Relaxed surfaces of Hg3In2Ga4S12 (I-4)

Miller indices refer to the conventional cell with roughly a = 5.7 Å, c = 31.0 Å. A slab's termination, or an adsorbate's site, needn't be the most stable one. Unless it was free, the lattice is the bulk crystal's, which may come from another functional.

A (100) slab (16 Ga, 12 Hg, 8 In and 48 S atoms), relaxed in r2SCAN+rVV10 with the first 30 atoms held:
84
Lattice="5.6437 0 0 0 31.1085 0 0 0 25.6523" pbc="T T F"
Hg 0 0 11.415
Ga 2.822 2.498 11.415
In 0 5.169 11.415
Hg 0 10.465 11.415
Ga 2.822 13.056 11.415
Ga 0 15.554 11.415
Hg 0 20.644 11.415
Ga 2.822 23.331 11.415
In 0 25.939 11.415
S 4.336 14.182 12.703
S 1.288 16.927 12.723
S 4.283 3.616 12.765
S 1.385 6.653 12.814
S 1.437 22.207 12.839
S 4.245 24.455 12.8
S 1.35 27.492 12.776
S 1.534 1.373 12.929
S 4.22 8.901 12.852
S 1.472 11.938 12.877
S 4.182 19.17 12.887
S 4.13 29.736 12.949
Ga 2.822 0 14.237
Hg 2.822 5.089 14.237
Ga 0 7.777 14.237
In 2.822 10.385 14.237
Hg 2.822 15.554 14.237
Ga 0 18.053 14.237
In 2.822 20.724 14.237
Hg 2.822 26.019 14.237
Ga 0 28.61 14.237
S 1.774 7.059 7.102
S 4.698 19.151 7.171
S 4.039 29.877 7.239
S 1.414 1.269 7.289
S 0.712 10.964 7.272
S 4.889 9.479 7.364
Ga 0.247 30.675 7.955
Ga 0.262 17.832 8.532
Ga 2.894 0.168 8.588
Hg 2.303 5.337 8.634
Ga 0.316 7.809 8.636
Hg 2.23 16.296 8.61
In 2.719 10.264 8.661
In 3.391 20.095 8.935
Hg 2.944 26.139 9.56
S 4.806 27.461 9.673
S 1.442 29.818 9.705
S 4.456 6.544 9.784
S 4.195 1.514 9.908
S 4.103 11.912 9.94
S 4.199 22.205 9.922
S 4.429 16.874 9.994
S 1.383 24.395 9.958
S 1.381 3.61 10.057
S 1.346 14.22 10.144
S 1.489 19.176 10.055
S 1.573 8.806 10.276
S 1.249 24.36 15.376
S 1.476 29.774 15.508
S 1.333 3.621 15.597
S 1.44 19.164 15.595
S 4.036 1.32 15.659
S 4.267 6.651 15.731
S 1.438 8.84 15.694
S 4.271 17.068 15.744
S 4.363 27.466 15.712
S 1.379 14.264 15.947
S 4.009 22.098 15.869
S 3.659 11.907 15.98
Hg 5.522 10.585 16.092
In 5.074 4.541 16.717
Hg 0.592 0.742 17.043
Hg 0.519 20.892 17.018
Ga 2.506 23.364 17.016
In 0.103 25.818 16.991
Ga 2.56 2.277 17.12
Ga 5.572 15.722 17.065
Ga 2.575 15.121 17.698
S 3.577 25.033 18.288
S 4.426 14.323 18.413
S 1.408 16.823 18.364
S 2.109 26.519 18.38
S 3.768 3.597 18.481
S 1.048 22.614 18.55

A (100) slab (24 Ga, 18 Hg, 12 In and 72 S atoms), relaxed in r2SCAN+rVV10 with the first 54 atoms held:
126
Lattice="5.6437 0 0 0 31.1085 0 0 0 31.296" pbc="T T F"
S 4.336 14.182 12.703
S 1.288 16.927 12.723
S 4.283 3.616 12.765
S 1.385 6.653 12.814
S 1.437 22.207 12.839
S 4.245 24.455 12.8
S 1.35 27.492 12.776
S 1.534 1.373 12.929
S 4.22 8.901 12.852
S 1.472 11.938 12.877
S 4.182 19.17 12.887
S 4.13 29.736 12.949
Ga 2.822 0 14.237
Hg 2.822 5.089 14.237
Ga 0 7.777 14.237
In 2.822 10.385 14.237
Hg 2.822 15.554 14.237
Ga 0 18.053 14.237
In 2.822 20.724 14.237
Hg 2.822 26.019 14.237
Ga 0 28.61 14.237
S 4.11 1.373 15.545
S 1.514 29.736 15.525
S 1.423 8.901 15.622
S 4.172 11.938 15.598
S 1.461 19.17 15.587
S 4.207 22.207 15.636
S 1.36 3.616 15.709
S 4.259 6.653 15.66
S 1.399 24.455 15.674
S 4.294 27.492 15.698
S 1.308 14.182 15.771
S 4.356 16.927 15.751
Hg 0 0 17.059
Ga 2.822 2.498 17.059
In 0 5.169 17.059
Hg 0 10.465 17.059
Ga 2.822 13.056 17.059
Ga 0 15.554 17.059
Hg 0 20.644 17.059
Ga 2.822 23.331 17.059
In 0 25.939 17.059
S 4.336 14.182 18.347
S 4.283 3.616 18.409
S 1.288 16.927 18.367
S 4.245 24.455 18.444
S 1.35 27.492 18.419
S 1.385 6.653 18.457
S 4.22 8.901 18.496
S 1.472 11.938 18.52
S 4.182 19.17 18.531
S 1.437 22.207 18.482
S 1.534 1.373 18.573
S 4.13 29.736 18.593
S 1.771 7.034 7.105
S 0.711 10.958 7.25
S 4.666 19.149 7.196
S 4.065 29.885 7.18
S 1.449 1.266 7.304
S 4.887 9.475 7.357
Ga 0.272 30.665 7.916
Ga 2.933 0.142 8.578
Hg 2.225 5.282 8.617
Ga 0.317 7.807 8.636
In 2.716 10.265 8.647
Hg 2.241 16.354 8.632
Ga 0.25 17.853 8.566
In 3.36 20.079 8.961
Hg 2.861 26.169 9.579
S 4.717 27.517 9.638
S 1.479 29.732 9.635
S 4.439 6.528 9.731
S 4.228 1.417 9.947
S 4.074 11.968 9.888
S 4.171 22.218 9.91
S 4.426 16.875 10.021
S 1.323 24.435 10.031
S 1.385 3.586 10.103
S 1.339 14.225 10.106
S 1.432 19.237 10.087
S 1.565 8.824 10.273
Hg 5.603 10.519 11.298
Ga 2.873 2.468 11.428
In 5.601 5.205 11.406
Ga 2.795 13.081 11.406
Ga 0.003 15.508 11.408
Ga 2.809 23.299 11.417
In 5.53 26.057 11.418
Hg 0.129 30.956 11.393
Hg 5.591 20.732 11.482
Hg 2.874 5.178 19.814
Ga 0.013 7.744 19.879
In 2.936 10.503 19.878
Hg 2.692 15.401 19.903
Ga 5.593 18.022 19.868
In 2.864 20.759 19.89
Ga 0.027 28.636 19.89
Ga 2.819 31.062 19.888
Hg 2.863 26.073 19.998
S 1.257 24.378 21.023
S 1.389 3.683 21.209
S 1.437 19.141 21.193
S 1.483 29.779 21.19
S 4.04 1.321 21.275
S 1.499 8.881 21.265
S 4.238 16.972 21.349
S 4.295 6.664 21.386
S 4.391 27.522 21.408
S 4.027 22.082 21.565
Hg 5.604 10.615 21.717
S 3.749 11.963 21.658
S 1.343 14.177 21.661
In 5.106 4.525 22.335
In 0.106 25.819 22.649
Hg 0.581 0.8 22.664
Ga 2.572 2.299 22.73
Ga 5.533 15.696 22.718
Hg 0.597 20.836 22.679
Ga 2.505 23.361 22.66
Ga 2.55 15.111 23.38
S 3.579 25.029 23.939
S 1.373 16.82 23.992
S 2.111 26.512 24.046
S 3.799 3.595 24.1
S 4.4 14.331 24.116
S 1.051 22.588 24.191
